Relaxed structures: Im-3m Ta(100) on I23 Bi12SiO20(100)

9 cells of Ta(100) on 1 of Bi12SiO20(100), with [010] along [001]; the film is strained by +1.9% and +1.9% in the plane and −2.6% along its normal. The learned potential PET-MAD placed the film on the substrate, for up to three pairs of terminations. DFT then relaxed up to 6 Å on each side of the interface, with the rest of the substrate held and the rest of the film rigid, and the same atoms of each slab alone.

The interface (Bi48O80Si4Ta63), relaxed in r2SCAN+rVV10:
195
Lattice="10.0701 0 0 0 10.0701 0 0 0 44.8" pbc="T T F"
O 1.05 0.925 6.914
O 9.021 9.145 6.919
Bi 1.942 2.804 7.617
Bi 8.13 7.266 7.622
O 3.871 2.192 7.69
O 6.205 7.884 7.693
Si 0.003 10.068 7.734
Bi 8.55 3.182 8.007
Bi 1.527 6.895 8.009
O 6.724 2.287 8.182
O 3.35 7.792 8.182
O 9.204 1.03 8.704
O 0.873 9.037 8.709
O 2.469 4.995 8.825
O 7.609 5.076 8.827
Bi 3.289 0.095 9.334
Bi 5.146 3.193 9.271
Bi 4.928 6.878 9.269
Bi 6.779 9.98 9.332
O 1.922 2.064 9.623
O 8.147 8.005 9.628
O 9.557 3.497 9.939
O 0.516 6.58 9.942
O 4.959 1.317 10.209
O 5.113 8.755 10.208
Bi 0.151 1.693 10.876
O 6.861 3.217 10.859
Bi 8.045 4.952 10.899
Bi 2.028 5.126 10.896
O 3.216 6.858 10.852
Bi 9.917 8.382 10.875
O 7.594 0.161 11.292
O 2.476 9.911 11.293
O 4.025 4.117 11.731
O 6.045 5.954 11.734
Bi 6.794 1.828 12.525
O 1.341 2.559 12.538
O 8.729 7.511 12.538
Bi 3.276 8.242 12.525
Si 5.035 5.035 12.671
Bi 3.276 1.828 12.817
O 8.729 2.559 12.804
O 1.341 7.511 12.804
Bi 6.794 8.242 12.817
O 5.988 4.082 13.623
O 4.082 5.988 13.623
O 2.476 0.133 14.011
O 7.594 9.937 14.011
Bi 1.828 4.889 14.429
Bi 8.242 5.181 14.429
Bi 9.924 1.759 14.498
Bi 0.146 8.312 14.498
O 3.048 3.048 14.658
O 7.022 7.022 14.658
O 5.168 1.341 15.147
O 4.902 8.729 15.147
O 0.133 3.695 15.23
O 9.937 6.376 15.23
O 8.083 1.987 15.719
O 1.987 8.083 15.719
Bi 6.863 0.146 15.947
Bi 4.889 3.276 15.878
Bi 5.181 6.794 15.878
Bi 3.207 9.924 15.947
O 7.511 4.902 16.365
O 2.559 5.168 16.365
O 0.953 0.953 16.753
O 9.117 9.117 16.753
O 3.695 2.476 17.573
Bi 8.312 3.207 17.56
Bi 1.759 6.863 17.56
O 6.376 7.594 17.573
Si 0 0 17.706
O 6.376 2.476 17.839
O 3.695 7.594 17.839
Bi 1.759 3.207 17.852
Bi 8.311 6.863 17.852
O 9.117 0.953 18.659
O 0.953 9.117 18.659
O 2.559 4.902 19.046
O 7.511 5.168 19.046
Bi 3.207 0.146 19.464
Bi 5.181 3.276 19.534
Bi 4.889 6.794 19.534
Bi 6.863 9.924 19.464
O 1.987 1.987 19.693
O 8.083 8.083 19.693
O 9.937 3.695 20.182
O 0.133 6.376 20.182
O 4.902 1.341 20.265
O 5.168 8.729 20.265
O 7.022 3.048 20.754
O 3.048 7.022 20.754
Bi 0.146 1.759 20.913
Bi 9.924 8.311 20.913
Bi 8.242 4.889 20.982
Bi 1.828 5.181 20.982
O 2.543 9.971 21.421
O 7.489 0.115 21.456
O 5.794 5.985 21.696
O 4.252 3.831 21.988
O 8.688 7.406 22.353
O 1.344 2.599 22.51
Bi 3.345 8.219 22.487
Bi 6.842 1.832 22.663
Si 5.027 5.049 22.797
Bi 6.856 8.198 22.781
Bi 3.294 1.879 22.888
O 8.855 2.331 22.908
O 1.399 7.772 22.987
O 3.794 5.953 23.463
O 6.079 4.537 23.921
O 6.735 0.009 24.04
O 1.978 0.56 24.277
Bi 0.306 2.039 24.493
O 2.649 3.088 24.666
O 9.476 10.011 24.666
O 7.562 7.587 24.84
Bi 2.316 5.208 24.94
Bi 1.113 8.796 25.077
Bi 7.63 5.423 25.466
Bi 7.667 9.47 25.837
Bi 3.987 1.709 26.143
Bi 4.578 8.486 26.708
Bi 4.611 4.673 26.841
O 9.818 5.025 26.886
O 1.752 6.77 26.864
O 1.262 0.08 27.031
O 8.195 3.009 26.986
O 9.553 8.25 26.968
O 5.671 1.554 27.827
Ta 0.114 6.615 28.009
Ta 9.746 3.547 28.2
Ta 6.252 6.626 28.24
Ta 6.82 3.104 28.333
Ta 9.877 9.74 28.321
Ta 2.71 0.028 28.397
Ta 2.936 6.657 28.438
O 8.217 6.605 28.59
Ta 6.582 9.974 28.576
Ta 2.849 3.176 28.657
Ta 4.788 1.583 30.031
Ta 4.792 4.902 29.95
Ta 8.211 5.013 29.993
Ta 8.14 8.172 30.009
Ta 4.767 8.34 29.97
Ta 1.284 1.615 30.103
Ta 8.262 1.552 30.091
Ta 1.385 4.987 30.103
Ta 1.401 8.307 30.115
Ta 3.155 3.284 31.642
Ta 6.449 3.269 31.613
Ta 3.165 6.621 31.637
Ta 6.423 6.624 31.62
Ta 6.443 9.965 31.625
Ta 9.839 3.282 31.695
Ta 9.845 6.628 31.697
Ta 3.149 10.002 31.656
Ta 9.837 9.973 31.701
Ta 1.444 1.597 33.264
Ta 4.801 1.597 33.264
Ta 8.158 1.597 33.264
Ta 1.444 4.954 33.264
Ta 4.801 4.954 33.264
Ta 8.158 4.954 33.264
Ta 1.444 8.311 33.264
Ta 4.801 8.311 33.264
Ta 8.158 8.311 33.264
Ta 3.122 3.275 34.897
Ta 6.479 3.275 34.897
Ta 9.836 3.275 34.897
Ta 3.122 6.631 34.897
Ta 6.479 6.631 34.897
Ta 9.836 6.631 34.897
Ta 3.122 9.988 34.897
Ta 6.479 9.988 34.897
Ta 9.836 9.988 34.897
Ta 1.441 1.595 36.543
Ta 4.798 1.595 36.543
Ta 8.154 1.595 36.543
Ta 1.441 4.951 36.543
Ta 4.798 4.951 36.543
Ta 8.154 4.951 36.543
Ta 1.441 8.308 36.543
Ta 4.798 8.308 36.543
Ta 8.154 8.308 36.543
Ta 3.117 3.274 37.931
Ta 6.474 3.274 37.931
Ta 9.831 3.274 37.931
Ta 3.117 6.631 37.931
Ta 6.474 6.631 37.931
Ta 9.831 6.631 37.931
Ta 3.117 9.987 37.931
Ta 6.474 9.987 37.931
Ta 9.831 9.987 37.931

The strained slab of Im-3m Ta(100) alone (Ta63), relaxed in r2SCAN+rVV10:
63
Lattice="10.0701 0 0 0 10.0701 0 0 0 22.4" pbc="T T F"
Ta 3.152 0.081 6.502
Ta 6.508 0.082 6.502
Ta 9.865 0.082 6.502
Ta 3.152 3.439 6.502
Ta 6.508 3.439 6.502
Ta 9.865 3.439 6.502
Ta 3.152 6.795 6.502
Ta 6.508 6.795 6.502
Ta 9.865 6.795 6.502
Ta 1.474 1.76 7.901
Ta 4.83 1.76 7.901
Ta 8.187 1.76 7.901
Ta 1.474 5.117 7.901
Ta 4.83 5.117 7.901
Ta 8.187 5.117 7.901
Ta 1.474 8.474 7.901
Ta 4.83 8.474 7.901
Ta 8.187 8.474 7.901
Ta 3.153 0.082 9.528
Ta 6.509 0.082 9.528
Ta 9.866 0.082 9.528
Ta 3.153 3.439 9.528
Ta 6.51 3.438 9.528
Ta 9.866 3.439 9.528
Ta 3.153 6.795 9.528
Ta 6.51 6.795 9.528
Ta 9.866 6.795 9.528
Ta 1.475 1.761 11.198
Ta 4.832 1.761 11.198
Ta 8.189 1.761 11.198
Ta 1.475 5.117 11.198
Ta 4.832 5.117 11.198
Ta 8.189 5.117 11.198
Ta 1.475 8.474 11.198
Ta 4.832 8.474 11.198
Ta 8.189 8.474 11.198
Ta 3.153 0.081 12.831
Ta 6.51 0.081 12.831
Ta 9.867 0.081 12.831
Ta 3.153 3.438 12.831
Ta 6.51 3.438 12.831
Ta 9.867 3.438 12.831
Ta 3.153 6.795 12.831
Ta 6.51 6.795 12.831
Ta 9.867 6.795 12.831
Ta 1.471 1.758 14.477
Ta 4.828 1.758 14.477
Ta 8.185 1.758 14.477
Ta 1.471 5.114 14.477
Ta 4.828 5.114 14.477
Ta 8.185 5.114 14.477
Ta 1.471 8.471 14.477
Ta 4.828 8.471 14.477
Ta 8.185 8.471 14.477
Ta 3.148 0.081 15.865
Ta 6.505 0.081 15.865
Ta 9.861 0.081 15.865
Ta 3.148 3.437 15.865
Ta 6.505 3.437 15.865
Ta 9.861 3.437 15.865
Ta 3.148 6.794 15.865
Ta 6.505 6.794 15.865
Ta 9.861 6.794 15.865

The interface (Bi48O80Si4Ta63), relaxed in r2SCAN+rVV10:
195
Lattice="10.0701 0 0 0 10.0701 0 0 0 44.8" pbc="T T F"
O 3.43 5.036 7.142
O 6.629 5.035 7.135
Bi 3.247 0.26 7.639
Bi 5.091 3.385 7.583
Bi 4.966 6.693 7.583
Bi 6.817 9.823 7.634
O 7.863 7.978 7.945
O 2.206 2.104 7.96
O 9.871 3.733 8.084
O 0.202 6.356 8.067
O 4.95 1.27 8.306
O 5.116 8.808 8.297
Bi 8.121 4.931 8.645
Bi 1.935 5.154 8.65
O 6.984 3.032 8.78
O 3.082 7.051 8.777
Bi 0.284 1.905 8.892
Bi 9.781 8.179 8.885
O 7.598 0.174 9.505
O 2.467 9.903 9.508
O 4.301 3.952 9.614
O 5.77 6.122 9.61
Bi 6.812 1.932 10.611
Si 5.035 5.039 10.626
O 8.752 7.517 10.65
Bi 3.257 8.147 10.611
O 1.314 2.554 10.659
Bi 3.248 1.754 10.915
O 8.755 2.581 10.91
O 1.312 7.495 10.905
Bi 6.82 8.319 10.916
O 6.081 4.226 11.579
O 3.986 5.856 11.571
O 2.44 0.165 12.14
O 7.633 9.905 12.141
Bi 1.828 4.889 12.516
Bi 8.242 5.181 12.516
Bi 9.924 1.759 12.585
Bi 0.146 8.312 12.585
O 3.048 3.048 12.745
O 7.022 7.022 12.745
O 5.168 1.341 13.233
O 4.902 8.729 13.233
O 0.133 3.695 13.317
O 9.937 6.376 13.317
O 8.083 1.987 13.806
O 1.987 8.083 13.806
Bi 6.863 0.146 14.034
Bi 4.889 3.276 13.965
Bi 5.181 6.794 13.965
Bi 3.207 9.924 14.034
O 7.511 4.902 14.452
O 2.559 5.168 14.452
O 0.953 0.953 14.84
O 9.117 9.117 14.84
Bi 8.312 3.207 15.647
Bi 1.759 6.863 15.647
O 3.695 2.476 15.659
O 6.376 7.594 15.659
Si 0 0 15.793
O 6.376 2.476 15.926
Bi 1.759 3.207 15.938
Bi 8.311 6.863 15.938
O 3.695 7.594 15.926
O 9.117 0.953 16.745
O 0.953 9.117 16.745
O 2.559 4.902 17.133
O 7.511 5.168 17.133
Bi 3.207 0.146 17.551
Bi 5.181 3.276 17.62
Bi 4.889 6.794 17.62
Bi 6.863 9.924 17.551
O 1.987 1.987 17.78
O 8.083 8.083 17.78
O 9.937 3.695 18.269
O 0.133 6.376 18.268
O 4.902 1.341 18.352
O 5.168 8.729 18.352
O 7.022 3.048 18.84
O 3.048 7.022 18.84
Bi 0.146 1.759 19
Bi 9.924 8.311 19
Bi 8.242 4.889 19.069
Bi 1.828 5.181 19.069
O 7.594 0.133 19.487
O 2.476 9.937 19.487
O 4.082 4.082 19.875
O 5.988 5.988 19.875
Bi 6.794 1.828 20.682
O 1.341 2.559 20.695
O 8.729 7.511 20.695
Bi 3.276 8.242 20.682
Si 5.035 5.035 20.828
Bi 3.276 1.828 20.973
O 8.729 2.559 20.961
O 1.341 7.511 20.961
Bi 6.794 8.242 20.973
O 3.962 6.023 21.615
O 5.939 4.117 21.861
O 2.553 0.178 22.199
O 7.581 9.899 22.172
Bi 10.033 1.771 22.532
Bi 8.47 5.283 22.467
O 3.31 3.325 22.822
O 6.989 6.921 22.768
Bi 0.25 8.315 22.758
O 5.224 1.278 23.127
Bi 2.538 5.433 23.151
O 0.105 3.697 23.361
O 9.932 6.412 23.434
O 2.171 7.953 23.717
O 5.015 8.591 23.674
Bi 5.226 3.326 23.816
O 8.127 1.968 23.877
Bi 6.858 0.167 24.099
Bi 3.205 9.774 24.156
O 7.549 4.74 24.322
O 4.343 5.508 24.31
O 0.863 0.81 24.646
Bi 5.905 6.9 24.594
O 8.994 9.073 24.859
Bi 8.994 3.417 25.238
Si 9.947 0.015 25.63
O 9.16 1.131 26.648
Bi 2.307 2.806 26.761
Bi 2.364 6.339 26.822
O 7.225 2.923 26.882
Bi 8.912 6.413 26.867
O 0.774 9.479 26.896
O 4.081 9.622 27.047
O 6.948 9.669 27.117
O 5.642 5.526 27.85
Ta 7.515 1.256 27.994
Ta 7.177 4.32 28.247
Ta 3.957 1.017 28.308
Ta 0.43 1.068 28.305
Ta 0.615 8.15 28.432
Ta 3.994 8.211 28.378
Ta 7.239 8.248 28.366
Ta 0.55 4.534 28.462
Ta 4.074 4.477 28.461
Ta 5.655 2.748 29.985
Ta 2.253 2.833 29.97
Ta 9.004 2.858 30.021
Ta 2.284 6.193 29.973
Ta 5.642 6.245 30.044
Ta 8.971 6.213 29.997
Ta 2.294 9.593 30.076
Ta 5.643 9.646 30.128
Ta 8.966 9.588 30.062
Ta 0.613 1.208 31.633
Ta 3.928 1.196 31.641
Ta 0.627 4.54 31.601
Ta 3.944 4.531 31.577
Ta 7.304 4.551 31.59
Ta 0.613 7.845 31.63
Ta 7.321 7.848 31.633
Ta 3.955 7.856 31.633
Ta 7.338 1.195 31.668
Ta 2.287 2.851 33.234
Ta 5.643 2.851 33.234
Ta 9 2.851 33.234
Ta 2.287 6.208 33.234
Ta 5.643 6.208 33.234
Ta 9 6.208 33.234
Ta 2.287 9.565 33.234
Ta 5.643 9.565 33.234
Ta 9 9.565 33.234
Ta 0.608 1.172 34.867
Ta 3.964 1.172 34.867
Ta 7.321 1.172 34.867
Ta 0.608 4.528 34.867
Ta 3.964 4.528 34.867
Ta 7.321 4.528 34.867
Ta 0.608 7.885 34.867
Ta 3.964 7.885 34.867
Ta 7.321 7.885 34.867
Ta 2.283 2.848 36.513
Ta 5.639 2.848 36.513
Ta 8.996 2.848 36.513
Ta 2.283 6.205 36.513
Ta 5.639 6.205 36.513
Ta 8.996 6.205 36.513
Ta 2.283 9.561 36.513
Ta 5.639 9.561 36.513
Ta 8.996 9.561 36.513
Ta 0.603 1.171 37.901
Ta 3.959 1.171 37.901
Ta 7.316 1.171 37.901
Ta 0.603 4.528 37.901
Ta 3.959 4.528 37.901
Ta 7.316 4.528 37.901
Ta 0.603 7.884 37.901
Ta 3.959 7.884 37.901
Ta 7.316 7.884 37.901
